Relaxed structures: bilayer NbOCl2

The layers stand free in vacuum.

One layer alone (4 Cl, 2 Nb and 2 O atoms), relaxed in r2SCAN+rVV10:
8
Lattice="3.8726 0 0 0 6.6883 0 0 0 25.92" pbc="T T F"
Cl 0.173 3.155 14.128
Cl 0.201 6.5 14.399
O 2.093 1.635 16.08
Nb 0.03 1.69 16.077
Nb 0.03 4.619 16.078
O 2.094 4.677 16.075
Cl 0.201 6.498 17.757
Cl 0.173 3.155 18.028
